Relaxed structures: amorphous Si64Al36 oxynitride with 14% N

A learned potential made each cell by melting and quenching, and DFT then relaxed it at 0 K.

A cell of the glass, with its volume free (Al13N9O54Si24), relaxed in r2SCAN+rVV10:
100
Lattice="11.0946 0 0 0 11.0946 0 0 0 11.0946" pbc="T T T"
O 10.648 7.529 0.08
Si 1.948 5.029 0.211
Si 10.33 5.756 0.291
O 7.047 0.178 0.44
Si 6.55 9.714 0.379
Si 1.246 7.79 0.499
Si 6.408 1.656 0.582
O 4.834 1.381 0.938
O 0.107 1.664 0.89
O 1.888 3.682 1.157
N 1.853 6.406 1.247
O 0.984 9.075 1.546
Si 1.274 2.306 1.748
O 7.199 2.348 1.832
O 2.458 1.218 1.939
O 10.465 5.423 1.863
O 5.973 9.202 1.85
Si 4.013 1.311 2.319
Al 0.864 5.852 2.718
Si 0.506 8.85 3.048
Si 4.982 9.486 3.062
O 0.673 2.469 3.25
O 4.273 2.719 3.152
N 4.485 0.012 3.311
Si 7.648 2.729 3.334
O 3.589 8.572 3.299
O 7.515 4.372 3.376
O 9.167 2.307 3.639
O 0.605 7.375 3.565
O 10.209 9.456 3.722
O 1.646 4.839 3.882
O 1.456 9.716 4.219
Si 10.605 2.336 4.334
O 5.72 9.076 4.443
Si 5.074 2.914 4.535
N 6.621 2.106 4.56
O 6.682 6.687 4.558
Si 6.924 5.12 4.673
Si 2.805 8.8 4.694
O 5.409 4.454 4.971
O 9.528 6.505 4.979
Al 9.545 8.184 4.994
Al 4.377 0.201 5.104
Al 11.055 10.426 5.066
O 10.815 0.981 5.19
O 10.805 3.651 5.342
Si 1.261 4.426 5.364
Si 6.633 8.1 5.36
O 8.041 8.83 5.438
O 2.553 7.533 5.613
O 3.486 9.889 5.733
N 4.37 1.939 5.801
O 7.84 4.696 5.984
O 2.406 3.581 6.127
Al 6.255 1.42 6.222
Al 10.016 5.477 6.248
O 10.578 9.156 6.195
O 5.702 10.878 6.334
N 0.764 5.647 6.366
Si 1.779 6.808 6.883
N 5.825 7.993 6.875
Si 3.284 2.572 7.046
Al 4.813 9.483 6.989
Al 6.879 4.165 7.328
O 2.296 1.389 7.539
O 6.564 2.434 7.599
O 5.649 5.36 7.748
O 1.119 7.967 7.8
Si 11.071 9.112 7.806
O 9.721 5.962 7.884
O 2.963 6.378 7.942
O 0.772 10.509 7.868
Si 6.009 6.942 8.19
N 4.164 3.279 8.337
O 3.807 9.345 8.393
O 7.975 4.271 8.648
Si 1.493 0.609 8.737
Al 4.03 5.11 8.787
O 7.489 6.903 8.808
O 9.888 8.859 8.815
O 5.062 0.762 8.918
Si 5.452 2.309 8.99
Si 8.639 5.766 9.025
Al 3.283 7.803 9.136
O 4.851 6.973 9.349
O 0.285 1.466 9.37
Al 4.11 10.614 9.674
O 2.503 0.122 9.88
N 6.422 2.734 10.341
Al 8.15 3.533 10.283
O 3.179 5.042 10.299
O 2.141 8.225 10.348
O 9.148 2.169 10.498
O 0.49 5.103 10.524
Al 9.502 9.1 10.503
N 8.901 5.302 10.635
O 5.208 9.65 10.586
Si 10.399 1.179 10.662
O 10.085 10.7 10.825
O 7.863 8.875 11.047

A cell of the glass, with its volume free (Al13N9O54Si24), relaxed in r2SCAN+rVV10:
100
Lattice="10.9238 0 0 0 10.9238 0 0 0 10.9238" pbc="T T T"
Al 1.93 1.418 0.059
O 3.632 9.16 0.076
Al 0.697 3.905 0.244
O 5.889 10.618 0.211
O 1.875 5.076 0.283
O 8.184 4.168 0.367
Si 2.79 6.362 0.364
O 8.023 9.114 0.374
Al 4.241 10.649 0.574
O 10.196 7.724 0.802
O 4.204 6.098 1.11
Si 6.809 9.718 1.133
O 3.256 1.061 1.268
O 1.335 2.555 1.343
O 1.981 7.431 1.304
Si 8.81 3.479 1.648
O 8.769 1.841 1.702
O 10.458 3.923 1.839
O 6.136 8.417 2.064
Si 9.874 8.387 2.208
N 9.908 10.143 2.388
O 7.264 10.667 2.37
O 4.401 10.349 2.494
Si 8.682 0.448 2.591
Si 0.643 2.989 2.746
Si 3.191 0.478 2.842
Al 4.516 6.11 2.795
O 1.792 10.593 2.821
Si 1.889 7.366 2.885
O 8.245 4.142 2.988
O 8.598 7.645 2.966
O 6.363 5.958 3.091
Si 7.018 7.573 3.271
N 0.391 8.28 3.324
Si 0.402 10.006 3.361
O 10.808 1.825 3.516
Al 4.929 9.052 3.545
N 3.538 7.715 3.573
O 3.927 4.793 3.69
O 1.656 3.487 3.844
N 1.433 6.03 3.775
Si 7.163 4.696 4.013
O 8.676 0.807 4.194
O 3.476 1.28 4.172
Si 2.462 4.812 4.366
O 6.457 3.365 4.583
N 6.261 8.247 4.571
Si 10.173 1.015 4.771
O 0.124 10.576 4.85
Al 0.491 7.087 4.968
O 3.945 9.711 5.119
O 7.708 5.565 5.201
Si 3.273 8.186 5.294
Al 4.183 0.572 5.627
O 1.75 8.094 5.728
N 5.955 1.034 5.921
Si 6.52 2.624 6.044
O 2.581 4.923 5.956
N 10.274 6.301 6.081
O 10.175 1.64 6.206
Al 5.937 7.985 6.347
O 4.161 7.329 6.395
Al 8.532 6.127 6.595
O 7.959 2.642 6.899
O 5.636 3.614 6.976
O 5.989 9.5 7.144
Si 6.534 0.052 7.217
O 8.172 0.097 7.315
N 3.501 0.869 7.328
Si 9.027 1.471 7.346
Al 2.928 5.931 7.326
O 7.127 7.026 7.291
Si 10.873 5.397 7.394
O 0.216 3.743 7.506
O 1.291 6.047 8.006
O 9.25 5.308 8.069
O 4.26 5.382 8.278
O 1.11 10.67 8.266
Si 2.698 10.679 8.319
Si 5.325 4.228 8.434
O 3.351 9.213 8.416
O 5.943 0.786 8.591
Si 4.473 1.454 8.636
N 10.009 1.481 8.774
Si 0.026 2.921 8.879
Al 6.721 6.795 9.024
O 6.676 4.951 9.116
O 4.651 2.949 9.236
O 9.917 9.535 9.386
Si 10.797 10.871 9.359
O 5.461 7.853 9.462
Si 3.938 8.322 9.678
O 3.37 0.651 9.76
O 1.376 2.7 9.803
Al 8.589 4.977 9.77
O 2.983 7.022 9.821
O 8.293 6.813 9.886
O 10.285 4.035 9.965
Al 9.213 8.287 10.391
O 0.66 0.269 10.737

A cell of the glass, with its volume free (Al14N8O55Si23), relaxed in r2SCAN+rVV10:
100
Lattice="10.9182 0 0 0 10.9182 0 0 0 10.9182" pbc="T T T"
O 5.417 6.542 0
Si 10.588 9.016 0.018
O 1.2 8.401 0.142
Si 10.675 1.109 0.367
O 9.252 1.852 0.614
O 7.632 10.802 0.577
O 10.722 10.473 0.722
O 9.499 8.282 0.929
Si 7.713 1.444 0.974
O 10.788 4.649 0.958
O 2.46 6.368 0.963
O 6.097 8.706 1.136
Al 2.885 1.775 1.279
O 6.308 4.469 1.289
O 0.974 1.75 1.366
Si 6.142 6.279 1.38
O 7.749 6.483 1.439
Al 4.77 9.838 1.599
Al 1.957 7.791 1.708
O 3.639 3.266 1.752
O 3.903 0.502 2.017
Si 8.824 7.468 2.134
O 3.394 8.852 2.143
Si 10.264 4.976 2.439
N 7.394 1.988 2.514
Al 7.275 3.859 2.705
O 8.911 4.225 2.657
O 5.361 6.533 2.705
N 10.123 6.611 2.883
Al 0.587 2.312 3.116
O 7.966 8.458 3.071
O 5.688 10.189 3.204
Si 3.523 3.313 3.349
N 1.434 8.098 3.443
O 0.417 4.123 3.491
O 10.02 1.625 3.63
O 2.294 2.205 3.568
Al 4.502 0.527 3.817
Si 8.404 1.453 3.848
Si 2.944 8.734 3.77
Si 7.101 9.588 3.833
O 4.858 2.339 3.919
O 3.541 4.726 4.037
O 8.159 10.771 3.995
Al 4.736 5.993 4.235
Si 0.102 7.347 4.205
N 6.472 4.461 4.272
O 3.129 10.255 4.419
O 3.977 7.772 4.538
Si 6.135 2.955 4.965
O 10.106 8.397 4.985
N 7.663 2.219 5.184
Si 0.454 4.494 5.218
O 0.616 6.094 5.159
O 8.275 6.469 5.296
O 6.782 8.863 5.259
O 5.098 0.453 5.627
Si 7.003 5.544 5.582
Al 8.544 8.124 5.72
O 1.726 3.691 5.838
O 10.026 3.918 5.806
N 5.578 6.339 5.818
Al 5.183 8.066 5.95
Al 3.519 10.484 6.173
O 5.309 3.001 6.369
Al 8.626 3.14 6.484
N 3.062 1.261 6.735
Si 4.755 1.565 6.861
O 7.589 4.592 6.901
O 4.159 9.095 6.891
Si 2.049 2.583 7.017
O 8.534 8.792 7.286
O 0.599 2.086 7.463
O 8.975 2.195 7.908
O 2.845 3.391 8.197
O 5.365 1.219 8.303
Al 7.502 5.459 8.518
O 5.932 6.193 8.451
Si 10.404 2.305 8.604
Si 8.669 8.289 8.779
O 8.653 6.693 8.873
O 3.375 6.628 9.217
O 10.452 3.73 9.375
O 10.033 8.96 9.438
Si 4.795 5.97 9.524
O 7.388 8.938 9.627
O 0.033 1.23 9.718
O 0.626 6.043 9.701
Si 3.223 3.4 9.759
O 7.436 4.279 9.806
N 4.695 4.216 9.947
Al 5.1 1.118 9.971
Al 2.03 6.834 10.272
O 3.509 1.839 10.43
Si 0.448 4.613 10.361
O 1.894 3.836 10.545
Si 6.195 3.821 10.662
O 5.233 10.457 10.703
O 6.407 2.127 10.895
Si 6.703 9.602 10.877

A cell of the glass, with its volume free (Al13N9O52Si23), relaxed in r2SCAN+rVV10:
97
Lattice="10.5412 0 0 0 10.5412 0 0 0 10.5412" pbc="T T T"
N 3.061 4.351 0.105
O 10.081 1.739 0.523
O 7.311 0.209 0.775
Si 6.627 4.03 0.916
Si 7.491 9.132 0.942
N 10.448 4.401 0.983
O 2.965 1.817 1.098
O 6.952 5.584 1.154
O 3.39 8.662 1.154
O 10.369 6.78 1.27
N 7.779 2.849 1.379
Si 9.553 3.053 1.366
Si 10.309 8.42 1.433
O 6.232 8.282 1.534
O 5.191 3.662 1.636
Al 3.675 4.958 1.7
Al 4.49 1.993 1.889
N 8.802 8.93 1.912
Si 7.321 1.243 2.021
O 2.246 6.35 1.959
Si 6.318 6.77 2.157
Al 0.913 5.253 2.31
Si 3.413 7.479 2.276
N 4.695 6.351 2.354
N 5.779 0.984 2.642
O 0.531 9.092 2.715
O 9.898 2.947 2.965
O 2.446 4.178 2.992
O 8.435 0.868 3.226
Al 9.532 9.898 3.293
O 7.382 6.843 3.352
O 4.124 2.367 3.703
O 3.157 8.133 3.71
O 0.007 5.204 4.021
Si 5.237 1.171 4.245
Si 2.76 3.124 4.191
O 1.596 2.03 4.304
Si 9.488 3.792 4.266
O 8.016 4.382 4.477
O 8.242 9.397 4.628
Al 8.112 7.674 4.659
O 10.431 0.085 4.908
O 4.322 0.152 5.033
Al 7.94 0.589 5.031
O 6.506 1.575 5.137
O 10.003 7.58 5.245
Si 2.9 7.794 5.251
Si 0.462 1.595 5.373
Si 0.316 6.14 5.431
O 1.881 6.513 5.369
N 9.875 2.832 5.591
O 3.149 3.712 5.638
Al 7.126 5.035 5.802
O 2.025 9.124 5.784
O 7.228 6.817 5.886
Al 0.262 9.153 5.979
O 5.327 5.218 6.084
N 4.24 8.034 6.239
Al 3.719 9.81 6.379
O 10.351 5.272 6.648
O 8.517 0.641 6.65
Al 5.6 6.974 6.707
O 1.196 1.327 6.772
Si 4.083 4.354 6.804
Al 9.551 3.777 7.199
O 7.848 4.453 7.334
O 4.946 3.222 7.59
O 3.389 0.328 7.709
O 3.186 5.228 7.747
O 0.132 8.969 7.701
O 6.849 9.568 7.851
Si 7.745 0.373 8.013
Si 2.104 1.163 8.072
O 6.83 1.642 8.448
N 6.297 6.848 8.384
O 9.951 2.767 8.578
Al 7.407 5.479 8.809
O 2.363 2.48 8.925
Si 5.754 2.713 8.879
Si 6.429 8.407 8.972
O 8.915 0.336 9.146
O 0.909 0.479 9.121
Si 0.838 9.262 9.106
O 2.4 8.943 9.209
Al 2.645 5.583 9.38
Si 10.024 1.443 9.476
O 0.954 6.041 9.485
O 8.889 5.663 9.64
O 5.037 9.051 9.573
O 6.508 4.012 9.716
O 3.718 6.82 9.906
O 4.738 2.154 9.996
O 7.67 8.502 10.009
Si 3.659 8.377 10.103
Si 3.17 2.754 10.322
Si 10.263 5.718 10.456
O 0.114 8.935 10.469

A cell of the glass, with its volume free (Al13N9O54Si24), relaxed in r2SCAN+rVV10:
100
Lattice="10.8647 0 0 0 10.8647 0 0 0 10.8647" pbc="T T T"
Si 3.144 1.804 0.03
O 4.647 2.446 0.028
O 10.341 9.172 0.025
O 8.887 2.522 0.051
Al 8.993 4.486 0.094
O 5.458 7.27 0.117
O 7.829 5.864 0.18
O 10.777 3.893 0.342
Al 6.896 10.257 0.374
O 6.797 1.234 0.704
O 0.023 0.898 0.751
O 2.877 9.225 0.797
Si 5.703 2.366 1.208
O 1.758 5.8 1.297
O 7.253 8.796 1.304
Si 10.458 10.245 1.286
O 2.754 1.563 1.55
Si 5.832 7.931 1.524
O 6.383 3.728 1.641
Al 7.953 6.169 1.933
O 8.847 4.599 1.965
O 9.087 10.391 2.103
O 6.282 6.577 2.416
Al 3.281 8.878 2.423
O 0.632 9.686 2.474
N 5.047 8.934 2.62
O 5.202 1.867 2.715
N 8.985 7.366 2.821
Si 2.026 5.948 2.874
Al 8.279 9.045 2.856
O 3.359 6.972 3.017
Al 3.516 1.343 3.085
O 10.288 2.794 3.32
O 2.865 10.531 3.267
Al 6.065 3.455 3.413
Si 9.096 3.902 3.435
O 2.331 4.518 3.55
Al 5.001 6.322 3.743
N 0.85 6.765 3.792
Si 1.349 10.232 3.851
O 5.071 4.662 4.046
Si 9.993 6.734 3.986
N 7.721 3.183 4.098
O 7.19 9.53 4.108
Si 5.677 9.007 4.25
O 9.548 5.187 4.346
O 0.587 0.65 4.422
O 3.234 2.257 4.495
Si 10.808 2.113 4.726
Si 2.497 3.623 4.925
O 5.561 7.509 4.854
N 1.886 9.056 5.028
O 4.636 9.963 5.121
Si 1.034 7.566 5.325
O 0.985 3.137 5.38
N 10.165 7.757 5.419
O 9.537 1.982 5.714
Si 8.001 2.564 5.658
Si 3.315 9.504 5.984
O 6.957 1.474 6.116
O 3.042 4.477 6.16
O 1.451 6.73 6.638
O 7.933 3.838 6.704
O 3.802 8.18 6.753
Si 9.398 7.696 6.891
O 7.891 8.249 6.859
O 2.815 10.617 7.035
Al 2.462 5.503 7.409
O 9.235 6.052 7.369
Al 6.374 1.065 7.676
O 4.717 1.377 7.823
O 2.235 2.159 7.81
Si 8.057 4.827 7.91
Si 3.246 0.9 8.103
O 6.709 10.262 8.093
Si 4.172 7.706 8.243
O 10.183 8.366 8.182
Si 7.124 8.766 8.178
O 3.674 6.214 8.44
O 5.83 7.799 8.486
O 6.799 5.47 8.587
Al 10.468 5.509 8.568
N 1.224 4.702 8.686
O 7.194 2.049 8.923
Si 1.422 3.012 8.88
O 9.126 4.366 9.089
O 3.501 8.783 9.205
O 0.066 2.159 9.27
O 8.046 8.091 9.504
N 3.05 0.474 9.805
Si 9.856 8.058 9.796
Al 6.697 6.656 9.881
N 10.491 6.511 10.103
Si 7.83 1.46 10.226
O 8.261 10.787 10.239
O 2.216 3.012 10.323
Si 3.685 9.833 10.409
Al 0.964 5.346 10.734
Si 10.553 2.27 10.84
O 5.266 10.039 10.76
